Relaxed point defects in ZrSnO4 (Cmmm)

Each is one defect in a periodic cell, named by the atoms that it adds and removes. Nearby atoms may have rearranged, and its site needn't be the most stable one. Unless it was free, the lattice is the bulk crystal's, which may come from another functional.

O in place of one Zr atom (O49Sn12Zr11, charge -3, atomic moments summing to 0.9 μB), loosely relaxed in r2SCAN:
72
Lattice="6.866 -6.7986 0 6.866 6.7986 0 0 -6.7986 9.6541" pbc="T T T"
Zr 10.287 -3.399 0.003
O 5.507 -3.255 0.026
O 4.798 -0.015 0.019
Zr 6.873 0.045 0.022
O 8.928 -0.009 0.002
O 5.512 3.304 0.023
O 8.181 3.311 0.005
Zr 10.266 3.41 0.01
Sn 6.853 -3.358 1.629
O 3.423 -2.099 1.65
O 10.28 -2.105 1.628
O 6.871 -1.307 1.641
Sn 3.398 -0.024 1.592
Sn 10.343 -0.017 1.574
O 3.392 2.048 1.601
O 10.295 2.066 1.613
Sn 6.853 3.384 1.633
O 6.868 -5.317 1.719
O 6.862 1.335 1.657
O 6.869 5.33 1.739
Zr 6.872 -6.79 2.963
O 4.742 -6.812 3.22
O 8.999 -6.815 3.232
Zr 3.419 -3.432 3.23
Zr 10.287 -3.433 3.22
O 4.754 -0.024 3.215
O 8.984 -0.019 3.199
O 1.33 -3.493 3.267
O 12.379 -3.49 3.26
O 5.512 -3.316 3.261
O 8.197 -3.316 3.258
Zr 6.873 0.007 3.309
O 6.882 -8.16 4.834
O 6.868 -5.454 4.782
O 3.413 -4.773 4.834
O 10.292 -4.77 4.829
Sn 6.853 -3.41 4.834
Sn 13.72 -3.412 4.848
O 10.316 -2.101 4.829
Sn 3.434 -0.036 4.834
Sn 10.316 -0.04 4.811
O 3.393 -2.098 4.859
O 6.87 -1.345 4.885
O 6.865 1.323 4.884
Zr 6.881 -6.766 6.321
O 4.765 -6.805 6.435
Zr 3.422 -3.456 6.447
O 5.505 -3.503 6.412
O 8.189 -3.482 6.428
Zr 10.27 -3.445 6.437
O 12.386 -3.361 6.449
O 9.021 -0.074 6.399
O 4.746 -0.022 6.423
O 8.99 -6.795 6.46
O 1.288 -3.444 6.504
Zr 6.889 -0.096 6.618
O 6.798 -1.502 7.878
O 3.466 -8.907 8.015
O 10.271 -8.907 8.021
O 6.851 -8.04 8.021
O 6.854 -5.469 8.029
Sn 6.81 -10.023 8.077
Sn 3.445 -6.839 8.058
Sn 10.343 -6.823 8.077
O 13.284 -5.311 8.072
O 3.455 -4.763 8.062
O 10.305 -4.737 8.058
Sn 6.834 -3.451 8.062
O 0.875 -5.706 8.282
O 8.164 -10.1 9.634
O 2.202 -6.965 9.636
O 11.554 -6.855 9.653

O in place of one Zr atom (O49Sn12Zr11, charge -5, atomic moments summing to 0.9 μB), loosely relaxed in r2SCAN:
72
Lattice="6.866 -6.7986 0 6.866 6.7986 0 0 -6.7986 9.6541" pbc="T T T"
O 8.188 -3.304 0.009
O 2.182 0.023 0.012
O 3.704 -2.018 1.478
O 13.147 -1.382 1.52
Sn 3.464 0.041 1.537
Sn 10.42 0.044 1.546
O 6.824 1.39 1.549
Sn 6.805 -3.376 1.601
O 10.284 -2.033 1.569
O 6.84 -1.287 1.607
O 3.469 2.13 1.581
O 10.236 2.135 1.603
Sn 6.831 3.5 1.552
O 6.844 -5.336 1.781
O 1.501 -2.225 2.586
Zr 6.916 -6.935 2.869
Zr 3.262 -3.274 3.145
O 4.755 -6.739 3.223
O 9.035 -6.638 3.172
O 12.386 -3.443 3.224
O 5.457 -3.292 3.208
O 8.19 -3.307 3.204
Zr 10.274 -3.349 3.17
O 9.002 0.023 3.162
O 4.773 0.06 3.175
Zr 6.905 0.106 3.267
O 8.15 2.754 3.469
O 6.837 -8.159 4.766
Sn 3.447 -6.722 4.788
Sn 10.313 -6.726 4.785
O 6.844 -5.454 4.771
O 3.468 -4.668 4.801
O 10.32 -4.67 4.804
Sn 6.806 -3.387 4.762
O 3.395 -1.991 4.798
O 10.302 -2.002 4.775
O 6.862 -1.313 4.777
Sn 13.648 -3.427 4.862
O 6.684 1.304 4.909
Zr 6.845 -6.774 6.29
O 8.179 -3.435 6.338
O 4.73 -6.763 6.435
O 8.964 -6.76 6.39
Zr 3.42 -3.352 6.383
O 5.501 -3.442 6.381
O 1.32 -3.3 6.39
Zr 10.248 -3.314 6.396
O 12.35 -3.29 6.438
O 4.707 0.007 6.409
O 8.979 0.027 6.371
Zr 6.836 -0.004 6.641
O 6.904 -12.112 7.857
O 6.865 -1.477 7.878
Sn 6.883 -10.164 8.038
O 3.41 -8.828 8.014
O 10.268 -8.829 8.011
O 6.869 -8.106 7.995
Sn 3.349 -6.754 8.045
Sn 10.284 -6.749 8.03
O 6.9 -5.464 7.967
O 3.374 -4.679 7.982
O 10.227 -4.666 7.953
Sn 6.86 -3.423 7.998
O 5.532 -10.158 9.598
Zr 10.291 -10.167 9.611
Zr 6.87 -6.78 9.629
O 8.931 -6.771 9.644
O 4.803 -6.703 9.563
O 11.529 -6.614 9.562
O 5.498 -3.51 9.564
O 8.192 -3.42 9.613
Zr 10.309 -3.393 9.616

O in place of one Zr atom (O49Sn12Zr11, charge +1, atomic moments summing to 0.8 μB), loosely relaxed in r2SCAN:
72
Lattice="6.866 -6.7986 0 6.866 6.7986 0 0 -6.7986 9.6541" pbc="T T T"
O 5.549 -3.345 0
O 8.201 -3.303 -0.001
O 4.713 -0.012 -0.001
Zr 6.844 0.103 -0.001
O 11.6 0.091 -0.001
O 5.542 3.311 -0.001
O 8.193 3.336 0
Zr 3.481 3.376 -0.001
O 6.983 -5.497 1.153
Sn 6.873 -3.218 1.577
O 3.438 -2.077 1.635
O 10.333 -2.06 1.596
O 6.844 -1.232 1.612
Sn 10.236 -0.017 1.637
O 6.852 1.359 1.641
O 10.309 2.039 1.573
O 3.411 2.053 1.607
Sn 6.867 3.401 1.613
Sn 3.443 -0.011 1.656
O 6.823 5.363 1.709
Zr 6.839 -6.973 3.136
O 5.567 -3.485 3.143
O 4.739 -6.771 3.206
O 8.948 -6.788 3.205
O 1.335 -3.469 3.248
Zr 3.418 -3.438 3.217
O 8.179 -3.431 3.152
Zr 10.326 -3.407 3.218
O 4.749 0 3.244
O 8.948 -0.012 3.241
O 12.402 -3.47 3.258
Zr 6.844 0.071 3.281
O 6.847 -8.169 4.808
Sn 10.278 -6.806 4.825
O 6.861 -5.488 4.76
O 3.422 -4.743 4.839
O 10.287 -4.743 4.812
Sn 6.872 -3.449 4.793
O 3.437 -2.078 4.812
O 10.303 -2.077 4.84
O 6.847 -1.371 4.844
Sn 10.278 -0.008 4.828
O 6.863 1.31 4.893
Sn 6.872 3.349 4.86
O 4.749 -6.798 6.408
O 8.948 -6.813 6.412
Zr 6.844 -6.727 6.372
O 5.536 -3.469 6.395
O 8.201 -3.47 6.404
Zr 3.46 -3.407 6.434
Zr 10.284 -3.438 6.435
O 4.74 0.029 6.447
O 8.948 0.011 6.447
O 12.432 -3.483 6.509
O 1.312 -3.432 6.501
Zr 6.84 -0.174 6.517
O 6.826 -1.436 7.944
O 3.438 -8.875 8.017
O 6.843 -8.031 8.04
Sn 3.443 -6.809 7.997
Sn 10.238 -6.816 8.015
O 6.852 -5.44 8.012
O 3.412 -4.746 8.044
Sn 6.867 -3.398 8.04
Sn 6.872 -10.017 8.076
O 10.334 -8.86 8.057
O 10.308 -4.76 8.078
O 6.984 -12.294 8.496
O 7.176 -12.98 9.652
O 2.187 -6.926 9.653
O 8.945 -6.806 9.653
Zr 10.257 -3.375 9.652

O in place of one Sn atom (O49Sn11Zr12, charge -2), loosely relaxed in r2SCAN:
72
Lattice="6.866 -6.7986 0 6.866 6.7986 0 0 -6.7986 9.6541" pbc="T T T"
O 8.183 -3.384 0
Zr 13.629 -0.018 0.023
O 8.991 0.071 0.007
O 11.6 0.053 0.01
Zr 3.435 3.33 0.053
O 2.788 -0.566 1.253
O 3.237 -1.98 1.423
O 6.883 -5.457 1.579
Sn 6.871 -3.391 1.601
O 10.3 -2.021 1.602
O 6.89 -1.34 1.592
Sn 10.259 0.027 1.642
O 6.888 1.352 1.618
O 10.313 2.148 1.638
O 3.399 2.154 1.6
Sn 6.86 3.393 1.601
O 6.827 5.452 1.601
Zr 6.946 -6.789 3.233
O 4.749 -6.747 3.2
Zr 10.29 -3.472 3.156
O 8.164 -3.412 3.224
O 12.413 -3.428 3.211
O 1.317 -3.334 3.215
Zr 3.408 -3.286 3.238
O 5.517 -3.316 3.191
Zr 6.763 -0.007 3.207
O 8.956 0.037 3.236
O 4.863 -0.05 3.455
O 8.822 -6.787 3.563
Sn 3.438 -6.769 4.797
Sn 10.325 -6.767 4.835
O 6.765 -5.421 4.849
O 3.415 -4.676 4.772
O 10.322 -4.698 4.848
Sn 6.849 -3.382 4.824
Sn 13.715 -3.392 4.826
O 10.306 -2.032 4.801
O 6.76 -8.151 4.852
O 3.436 -2.064 4.877
O 6.943 -1.338 4.877
O 6.931 1.357 4.858
O 4.767 -6.765 6.384
Zr 6.886 -6.789 6.424
O 1.321 -3.392 6.425
O 5.531 -3.383 6.444
O 8.191 -3.377 6.425
Zr 10.297 -3.341 6.374
Zr 6.882 0.018 6.429
O 8.986 -6.799 6.451
Zr 3.421 -3.398 6.464
O 12.414 -3.427 6.457
O 4.782 0.017 6.496
O 9.006 -0.002 6.46
Sn 6.884 -10.187 8.047
O 3.466 -8.891 8.033
O 10.301 -8.862 8.048
O 6.935 -8.141 8.015
Sn 3.509 -6.817 8.024
Sn 10.267 -6.82 8.047
O 6.944 -5.438 7.998
O 3.357 -4.751 8.04
O 10.288 -4.746 7.981
Sn 6.873 -3.397 8.031
O 6.95 -12.265 8.096
O 6.86 -1.332 8.054
O 4.9 -6.753 9.393
O 5.535 -10.213 9.647
O 2.12 -7.151 9.644
Zr 10.29 -3.496 9.567
O 5.552 -3.402 9.635
O 8.186 -3.423 9.636
Zr 6.799 -6.776 9.651

O in place of one Sn atom (O49Sn11Zr12, charge -4), loosely relaxed in r2SCAN:
72
Lattice="6.866 -6.7986 0 6.866 6.7986 0 0 -6.7986 9.6541" pbc="T T T"
Zr 3.432 -3.367 0.043
Zr 3.423 3.266 0.033
O 6.845 -5.457 1.609
O 9.536 -4.751 1.632
Sn 6.873 -3.405 1.606
O 3.436 -2.2 1.603
O 10.312 -2.116 1.599
O 6.871 -1.358 1.604
Sn 10.306 -0.055 1.605
O 6.887 1.339 1.607
O 4.153 2.011 1.588
O 10.299 1.995 1.608
Sn 6.858 3.393 1.603
O 6.857 5.441 1.6
O 4.762 -6.849 3.216
Zr 6.953 -6.822 3.214
Zr 10.304 -3.522 3.175
O 1.32 -3.395 3.214
Zr 3.433 -3.359 3.167
O 5.544 -3.401 3.217
O 8.157 -3.359 3.249
O 12.44 -3.383 3.246
O 8.974 -0.052 3.212
Zr 6.786 -0.021 3.215
O 8.848 -6.871 3.477
O 4.897 -0.051 3.49
O 6.81 -5.453 4.842
O 3.429 -4.783 4.827
O 10.29 -4.773 4.828
Sn 0.013 -3.405 4.828
Sn 6.856 -3.403 4.829
O 10.299 -2.136 4.799
Sn 3.435 -0.061 4.813
Sn 10.299 -0.055 4.798
O 6.943 1.347 4.848
O 6.808 -8.162 4.868
O 3.439 -2.135 4.866
O 6.921 -1.362 4.873
O 4.754 -6.838 6.406
Zr 6.866 -6.801 6.433
Zr 3.432 -3.462 6.434
Zr 10.294 -3.463 6.433
O 1.324 -3.422 6.437
O 5.541 -3.431 6.435
O 8.19 -3.423 6.431
O 12.405 -3.425 6.426
Zr 6.867 -0.004 6.433
O 8.981 -0.045 6.407
O 8.981 -6.845 6.456
O 4.753 -0.042 6.459
O 6.797 -12.248 8.017
Sn 6.85 -10.202 8.035
O 3.433 -8.933 8.003
O 6.924 -8.16 7.994
O 6.939 -5.453 8.018
O 3.433 -4.774 8.032
O 10.298 -4.785 8.035
Sn 6.874 -3.404 8.037
O 6.812 -1.362 8
O 10.302 -8.936 8.071
Sn 3.43 -6.861 8.051
Sn 10.302 -6.855 8.066
O 4.895 -6.86 9.374
O 1.979 -6.838 9.386
O 5.544 -10.2 9.649
O 8.156 -10.171 9.613
O 11.63 -6.841 9.649
O 5.57 -3.386 9.618
O 8.186 -3.4 9.648
Zr 0.086 -6.811 9.651
Zr 6.786 -6.816 9.652
O 8.976 -6.85 9.651

O in place of one Sn atom (O49Sn11Zr12, charge -1, atomic moments summing to 0.9 μB), loosely relaxed in r2SCAN:
72
Lattice="6.866 -6.7986 0 6.866 6.7986 0 0 -6.7986 9.6541" pbc="T T T"
O 5.518 -3.391 0.001
Zr 13.58 -0.005 0.025
O 11.582 0.061 0.01
O 2.173 -0.326 0.116
Zr 3.43 3.326 0.059
O 2.925 -0.536 1.276
O 3.228 -1.878 1.442
O 6.869 -5.45 1.577
Sn 6.87 -3.382 1.604
O 10.298 -2.033 1.604
O 6.885 -1.332 1.594
Sn 10.23 0.014 1.637
O 6.886 1.353 1.607
O 3.388 2.14 1.596
O 10.296 2.16 1.618
Sn 6.859 3.396 1.603
O 6.839 5.46 1.598
Zr 6.91 -6.782 3.229
O 4.735 -6.735 3.185
Zr 10.288 -3.489 3.153
O 8.164 -3.408 3.222
O 12.417 -3.429 3.214
O 1.333 -3.341 3.208
O 5.511 -3.329 3.193
Zr 6.754 0.004 3.209
O 8.952 0.052 3.236
Zr 3.418 -3.407 3.307
O 4.85 -0.038 3.422
O 8.838 -6.814 3.463
Sn 6.854 -10.185 4.829
O 6.781 -8.141 4.84
O 6.797 -5.422 4.838
O 3.42 -4.709 4.819
O 10.302 -4.717 4.85
Sn 6.856 -3.375 4.827
O 10.302 -2.046 4.794
Sn 3.448 0.01 4.811
Sn 10.293 -0.001 4.786
O 3.436 -2.081 4.864
O 6.935 -1.331 4.877
O 6.93 1.362 4.868
O 4.779 -6.782 6.357
Zr 6.898 -6.786 6.425
O 8.99 -6.808 6.422
O 1.324 -3.385 6.429
O 5.534 -3.374 6.446
O 8.193 -3.376 6.432
Zr 10.296 -3.339 6.356
Zr 6.883 0.019 6.432
Zr 3.422 -3.37 6.49
O 12.409 -3.417 6.456
O 4.777 0.003 6.485
O 9.016 -0.013 6.465
Sn 6.878 -10.18 8.047
O 3.444 -8.881 8.039
O 6.924 -8.134 8.01
Sn 3.546 -6.816 7.984
Sn 10.259 -6.825 8.03
O 6.928 -5.435 8.001
O 3.361 -4.764 8.042
O 10.291 -4.75 7.979
Sn 6.875 -3.389 8.036
O 6.941 -12.26 8.103
O 10.3 -8.859 8.057
O 6.892 -1.32 8.077
O 4.87 -6.778 9.429
Zr 10.285 -3.523 9.536
Zr 6.794 -6.78 9.648
O 8.987 -6.726 9.646
O 5.553 -3.392 9.636
O 8.197 -3.406 9.648
O 8.176 -10.176 9.653

O in place of one Sn atom (O49Sn11Zr12, charge -3, atomic moments summing to 0.9 μB), loosely relaxed in r2SCAN:
72
Lattice="6.866 -6.7986 0 6.866 6.7986 0 0 -6.7986 9.6541" pbc="T T T"
O 5.562 -3.373 -0.001
Zr 3.449 -3.348 0.05
Zr 6.8 -0.01 0.008
O 11.607 -0.002 0.003
Zr 3.445 3.332 0.039
O 8.189 3.44 0.024
Zr 13.627 -0.017 0.057
O 2.122 -0.206 0.884
O 6.809 -5.445 1.602
Sn 6.87 -3.392 1.619
O 3.478 -2.193 1.619
O 10.307 -2.051 1.612
O 6.908 -1.349 1.615
Sn 10.261 -0.013 1.631
O 6.894 1.338 1.607
O 10.306 2.027 1.607
O 3.419 2.161 1.6
Sn 6.854 3.381 1.626
O 6.71 5.423 1.637
O 4.747 -6.788 3.215
Zr 6.935 -6.799 3.236
Zr 10.3 -3.493 3.183
O 12.416 -3.467 3.248
O 1.317 -3.377 3.225
O 5.561 -3.375 3.236
O 8.184 -3.433 3.229
Zr 3.441 -3.347 3.188
Zr 6.785 -0.001 3.226
O 8.958 0.006 3.232
O 8.835 -6.789 3.481
O 4.892 0.018 3.455
Sn 0.01 -3.408 4.842
Sn 6.875 -3.396 4.841
O 3.443 -2.072 4.845
O 10.289 -2.061 4.834
Sn 3.453 0.001 4.8
Sn 10.294 0.004 4.786
O 6.823 -8.162 4.854
O 6.81 -5.441 4.867
O 3.443 -4.734 4.854
O 10.299 -4.721 4.877
O 6.951 -1.35 4.876
O 6.952 1.346 4.888
O 4.824 -6.821 6.335
Zr 6.935 -6.806 6.432
O 9.005 -6.802 6.437
Zr 3.447 -3.375 6.435
Zr 10.306 -3.379 6.436
O 12.415 -3.392 6.449
O 1.332 -3.406 6.453
O 5.563 -3.36 6.456
O 8.198 -3.398 6.452
O 4.781 -0.022 6.466
Zr 6.887 -0.001 6.452
O 9.023 0.013 6.46
Sn 3.615 -6.787 7.945
O 3.407 -8.836 8.05
O 10.302 -8.849 8.049
O 6.933 -8.156 8.017
Sn 10.29 -6.79 8.049
O 6.933 -5.452 8.017
O 3.499 -4.723 8.001
O 10.312 -4.733 8.035
O 6.776 -12.258 8.051
Sn 6.873 -10.206 8.051
Sn 6.886 -3.406 8.059
O 6.891 -1.34 8.091
O 2 -6.51 9.279
O 4.879 -6.808 9.44
O 8.982 -6.797 9.644
O 5.559 -3.428 9.648
O 8.188 -10.238 9.653

Zr in place of one O atom (O47Sn12Zr13, charge +2), loosely relaxed in r2SCAN:
72
Lattice="6.866 -6.7986 0 6.866 6.7986 0 0 -6.7986 9.6541" pbc="T T T"
O 4.833 -0.266 0.006
Zr 6.795 -0.091 0
Zr 6.531 6.376 0.001
O 10.237 -4.373 1.321
O 7.155 -5.563 1.357
O 6.883 1.314 1.548
Sn 6.825 -3.383 1.637
O 10.261 2.028 1.564
Sn 6.921 3.34 1.634
O 3.488 -2.243 1.668
O 6.876 -1.365 1.676
Sn 3.366 -0.25 1.651
Sn 10.157 0.07 1.693
O 6.953 5.413 1.697
O 10.32 -1.91 1.859
O 4.774 -6.695 3.176
O 1.337 -3.451 3.248
O 5.542 -3.53 3.207
O 8.173 -3.497 3.204
Zr 10.31 -3.492 3.193
O 12.417 -3.481 3.179
O 4.715 -0.01 3.184
Zr 6.815 0.014 3.221
Zr 6.913 -6.755 3.25
Zr 3.425 -3.504 3.29
O 8.915 0.053 3.282
O 8.931 -6.882 3.4
O 6.778 -8.139 4.813
O 6.815 -5.461 4.839
O 10.322 -4.801 4.777
Sn 6.852 -3.401 4.83
Sn 13.719 -3.401 4.817
O 3.487 -2.136 4.85
O 10.352 -2.136 4.795
O 6.775 -1.342 4.832
Sn 10.34 -0.07 4.792
O 6.818 1.336 4.812
O 3.454 -4.799 4.872
Sn 3.474 -0.071 4.852
O 8.933 -0.091 6.244
Zr 6.819 -6.786 6.426
O 8.916 -6.745 6.366
O 1.307 -3.492 6.446
Zr 10.29 -3.504 6.355
O 12.408 -3.528 6.437
O 8.203 -3.448 6.4
Zr 6.917 0.039 6.399
O 4.717 -6.811 6.459
Zr 3.444 -3.488 6.455
O 5.55 -3.477 6.469
O 4.774 0.102 6.469
O 10.318 -8.707 7.79
Sn 6.821 -10.181 8.011
O 3.498 -9.043 7.981
O 6.865 -8.162 7.975
Sn 3.374 -7.05 7.997
Sn 10.162 -6.728 7.955
Sn 6.919 -3.458 8.013
O 6.956 -1.384 7.956
O 6.878 -5.486 8.102
O 10.258 -4.769 8.083
O 0.292 -5.561 8.285
O 3.383 -4.367 8.327
O 8.202 -10.046 9.649
Zr 10.461 -9.447 9.65
Zr 2.069 -5.237 9.643
O 8.205 -3.376 9.65
O 5.575 -10.294 9.652
O 8.993 -7.097 9.65
O 11.472 -7.044 9.652
Zr 10.319 -3.427 9.652
O 5.628 -3.015 9.652

Zr in place of one O atom (O47Sn12Zr13, charge +4), loosely relaxed in r2SCAN:
72
Lattice="6.866 -6.7986 0 6.866 6.7986 0 0 -6.7986 9.6541" pbc="T T T"
O 5.578 -3.478 0.004
O 8.97 -0.1 0.012
Zr 10.293 3.341 0.001
O 4.783 -0.07 0.06
O 7.15 -5.577 1.342
O 3.268 2.029 1.44
O 3.45 -2.135 1.607
O 6.883 1.308 1.592
O 10.324 2.021 1.591
Sn 6.929 3.329 1.632
O 6.958 5.4 1.629
Sn 6.779 -3.319 1.656
O 6.823 -1.317 1.654
Sn 3.689 -0.151 1.737
Sn 10.209 0.027 1.689
O 10.232 -2.02 1.76
O 4.814 -6.783 3.164
Zr 6.942 -6.802 3.226
O 9.062 -6.84 3.174
O 5.516 -3.469 3.223
O 8.149 -3.468 3.185
Zr 10.282 -3.483 3.227
O 12.393 -3.472 3.162
O 1.331 -3.442 3.238
Zr 3.408 -3.463 3.257
O 4.838 -0.003 3.33
Zr 6.937 0.021 3.253
O 8.989 0.009 3.288
O 6.845 -8.135 4.788
Sn 3.499 -6.86 4.826
O 6.841 -5.478 4.783
O 3.452 -4.787 4.821
O 10.287 -4.802 4.792
Sn 6.838 -3.41 4.832
O 10.335 -2.135 4.791
O 6.872 1.338 4.837
Sn 6.843 3.393 4.804
O 3.439 -2.123 4.854
O 6.847 -1.347 4.856
Sn 3.456 -0.063 4.868
O 8.968 -0.04 6.336
Zr 6.798 -6.769 6.411
O 8.901 -6.754 6.355
Zr 3.412 -3.504 6.42
O 8.199 -3.457 6.394
Zr 10.279 -3.491 6.378
O 12.386 -3.488 6.4
Zr 6.896 0.017 6.396
O 4.703 -6.784 6.51
O 1.283 -3.466 6.455
O 5.528 -3.491 6.47
O 4.769 0.069 6.485
O 10.262 -8.736 7.811
Sn 6.762 -10.125 7.982
O 3.512 -9.023 8.013
O 6.815 -8.119 8.003
Sn 10.144 -6.737 7.951
Sn 6.932 -3.472 7.999
O 6.942 -1.403 7.977
Sn 3.339 -7.038 8.058
O 6.882 -5.49 8.071
O 10.312 -4.774 8.071
O 7.101 -12.342 8.282
O 3.297 -4.455 8.324
O 8.205 -9.979 9.645
Zr 10.563 -9.53 9.582
O 11.432 -7.205 9.644
Zr 6.867 -6.834 9.648
Zr 1.883 -5.114 9.649
O 8.209 -3.428 9.643
O 5.628 -3.191 9.645
Zr 6.511 -0.399 9.625

Zr in place of one O atom (O47Sn12Zr13, charge +6), loosely relaxed in r2SCAN:
72
Lattice="6.866 -6.7986 0 6.866 6.7986 0 0 -6.7986 9.6541" pbc="T T T"
Zr 1.736 1.672 -0.001
O 7.133 -5.683 1.33
O 3.267 2.02 1.398
O 3.426 -2.062 1.599
O 6.734 -1.293 1.617
Sn 10.21 0.062 1.646
O 6.746 1.297 1.599
O 10.326 2.072 1.587
Sn 6.709 -3.287 1.681
O 10.215 -2.017 1.718
Sn 6.934 3.301 1.66
O 7.051 5.352 1.663
Sn 3.71 -0.094 1.823
O 4.825 -6.781 3.106
O 8.118 -3.475 3.146
Zr 6.955 -6.815 3.222
O 9.092 -6.779 3.217
Zr 10.253 -3.46 3.248
O 12.367 -3.463 3.17
O 8.985 0.037 3.234
O 1.317 -3.512 3.261
O 5.484 -3.453 3.254
Zr 3.377 -3.431 3.251
Zr 6.948 0.013 3.28
O 4.869 0.002 3.393
Sn 10.368 -0.03 4.732
O 6.924 -8.158 4.78
O 6.896 -5.485 4.774
O 3.434 -4.764 4.818
O 10.303 -4.763 4.829
Sn 6.823 -3.426 4.836
Sn 13.686 -3.427 4.811
O 10.273 -2.097 4.777
O 3.408 -2.098 4.872
O 6.927 -1.36 4.866
Sn 3.503 -0.03 4.915
O 6.894 1.311 4.874
O 4.868 -6.794 6.255
Zr 6.948 -6.785 6.366
O 8.984 -6.762 6.412
Zr 3.39 -3.461 6.401
O 8.183 -3.513 6.388
Zr 10.243 -3.432 6.397
O 12.349 -3.45 6.394
Zr 6.958 -0.02 6.427
O 9.092 0.02 6.429
O 1.251 -3.475 6.501
O 5.501 -3.463 6.476
O 4.825 0.017 6.542
Sn 3.71 -6.891 7.826
O 10.214 -8.817 7.931
Sn 6.71 -10.08 7.965
O 3.423 -8.858 8.049
O 6.733 -8.088 8.029
Sn 10.21 -6.737 7.999
O 6.742 -5.501 8.049
Sn 6.932 -3.496 7.989
O 7.046 -1.45 7.982
O 10.325 -4.726 8.06
O 3.264 -4.784 8.25
O 0.275 -5.691 8.32
O 5.582 -10.297 9.649
O 8.918 -6.794 9.65
Zr 6.459 -0.555 9.648
O 8.214 -10.046 9.651
Zr 10.569 -9.69 9.652
O 11.409 -7.144 9.65
O 4.571 -6.81 9.651
Zr 6.871 -6.788 9.651
O 8.194 -3.521 9.651
Zr 10.254 -3.418 9.651
O 5.67 -3.061 9.653

Zr in place of one O atom (O47Sn12Zr13, charge +3, atomic moments summing to 0.8 μB), loosely relaxed in r2SCAN:
72
Lattice="6.866 -6.7986 0 6.866 6.7986 0 0 -6.7986 9.6541" pbc="T T T"
O 5.575 -3.489 0
O 4.799 -0.131 0.024
O 8.964 -0.141 0
O 7.143 -5.559 1.355
O 3.334 2.311 1.352
Sn 6.813 -3.353 1.642
O 3.47 -2.217 1.632
O 6.883 1.315 1.575
O 10.306 2.016 1.587
Sn 6.937 3.338 1.637
O 6.851 -1.338 1.655
Sn 3.471 -0.227 1.651
Sn 10.162 0.047 1.693
O 6.965 5.411 1.66
O 10.252 -1.954 1.812
Zr 6.912 -6.772 3.24
O 4.783 -6.743 3.171
O 5.537 -3.495 3.214
O 8.164 -3.482 3.202
Zr 10.299 -3.488 3.208
O 12.41 -3.464 3.17
O 1.341 -3.448 3.249
O 4.747 -0.007 3.206
Zr 6.852 0.017 3.233
O 8.985 -6.84 3.293
Zr 3.427 -3.489 3.275
O 8.934 0.04 3.295
O 6.816 -8.134 4.796
O 6.823 -5.466 4.817
O 10.321 -4.798 4.79
Sn 6.848 -3.403 4.833
Sn 13.716 -3.402 4.812
O 10.342 -2.131 4.796
O 6.809 -1.34 4.846
Sn 3.47 -0.066 4.847
Sn 10.344 -0.066 4.809
O 6.828 1.335 4.827
O 3.459 -4.794 4.853
O 3.468 -2.129 4.851
O 8.96 -0.059 6.316
Zr 6.821 -6.782 6.418
O 8.915 -6.758 6.353
O 1.297 -3.478 6.447
Zr 3.431 -3.491 6.442
Zr 10.294 -3.492 6.369
O 12.404 -3.5 6.426
O 8.207 -3.448 6.397
Zr 6.907 0.028 6.401
O 4.721 -6.805 6.474
O 5.542 -3.469 6.474
O 4.772 0.061 6.476
O 10.259 -8.743 7.831
Sn 6.805 -10.152 8.005
O 3.504 -9.034 8.01
O 6.837 -8.137 7.997
Sn 3.394 -7.048 8.018
Sn 10.151 -6.749 7.953
Sn 6.935 -3.462 8.007
O 6.955 -1.39 7.978
O 6.875 -5.484 8.075
O 10.299 -4.784 8.062
O 7.132 -12.353 8.286
O 3.337 -4.449 8.31
O 8.199 -10.024 9.648
Zr 10.53 -9.525 9.645
Zr 1.987 -5.2 9.648
Zr 10.31 -3.473 9.65
O 8.214 -3.419 9.647
Zr 6.517 -0.398 9.646
O 11.442 -7.148 9.652
Zr 6.832 -6.847 9.65
O 5.638 -3.113 9.651

Zr in place of one O atom (O47Sn12Zr13, charge +1, atomic moments summing to 0.7 μB), loosely relaxed in r2SCAN:
72
Lattice="6.866 -6.7986 0 6.866 6.7986 0 0 -6.7986 9.6541" pbc="T T T"
O 4.899 -0.329 0.003
O 7.117 -5.524 1.41
O 10.196 -4.398 1.35
O 6.898 1.301 1.534
Sn 6.793 -3.399 1.646
Sn 3.408 -0.219 1.622
O 10.21 2.042 1.565
Sn 6.885 3.322 1.639
O 3.494 -2.226 1.67
O 6.895 -1.378 1.685
Sn 10.239 0.075 1.673
O 10.395 -1.912 1.836
O 6.891 5.387 1.764
O 4.79 -6.669 3.198
Zr 6.929 -6.731 3.243
O 5.519 -3.516 3.227
O 8.161 -3.469 3.214
Zr 10.288 -3.492 3.177
O 12.398 -3.511 3.191
O 1.32 -3.447 3.245
O 4.734 -0.008 3.187
Zr 6.848 0.005 3.224
Zr 3.405 -3.49 3.288
O 8.946 0.034 3.25
O 8.943 -6.874 3.398
O 6.785 -8.131 4.818
O 10.303 -4.794 4.777
Sn 6.837 -3.391 4.832
Sn 13.703 -3.391 4.815
O 10.34 -2.129 4.798
O 6.784 -1.335 4.831
Sn 10.343 -0.066 4.793
O 6.841 1.344 4.797
O 6.839 -5.455 4.851
O 3.439 -4.795 4.869
O 3.476 -2.128 4.85
Sn 3.477 -0.066 4.855
O 8.946 -0.07 6.251
Zr 6.85 -6.794 6.426
O 8.946 -6.761 6.398
O 1.295 -3.469 6.433
Zr 10.271 -3.492 6.361
O 12.385 -3.516 6.419
O 8.186 -3.449 6.403
O 4.791 0.13 6.449
Zr 6.932 0.067 6.403
O 4.735 -6.806 6.46
Zr 3.423 -3.494 6.469
O 5.534 -3.51 6.457
O 10.393 -8.712 7.81
O 6.896 -1.413 7.883
Sn 6.791 -10.199 8
O 3.496 -9.025 7.978
O 6.888 -8.178 7.962
Sn 3.414 -7.017 8.028
Sn 10.241 -6.725 7.973
Sn 6.886 -3.478 8.009
O 6.896 -5.497 8.116
O 10.209 -4.757 8.084
O 7.114 -12.322 8.236
O 3.338 -4.399 8.294
O 8.168 -10.072 9.649
Zr 1.974 -5.319 9.646
O 5.547 -10.275 9.651
Zr 10.38 -9.536 9.65
O 9.049 -7.154 9.65
Zr 6.853 -6.924 9.65
O 11.551 -6.871 9.651
Zr 10.303 -3.414 9.652
O 8.171 -3.291 9.652
O 5.599 -3.036 9.651
Zr 6.627 -0.518 9.651
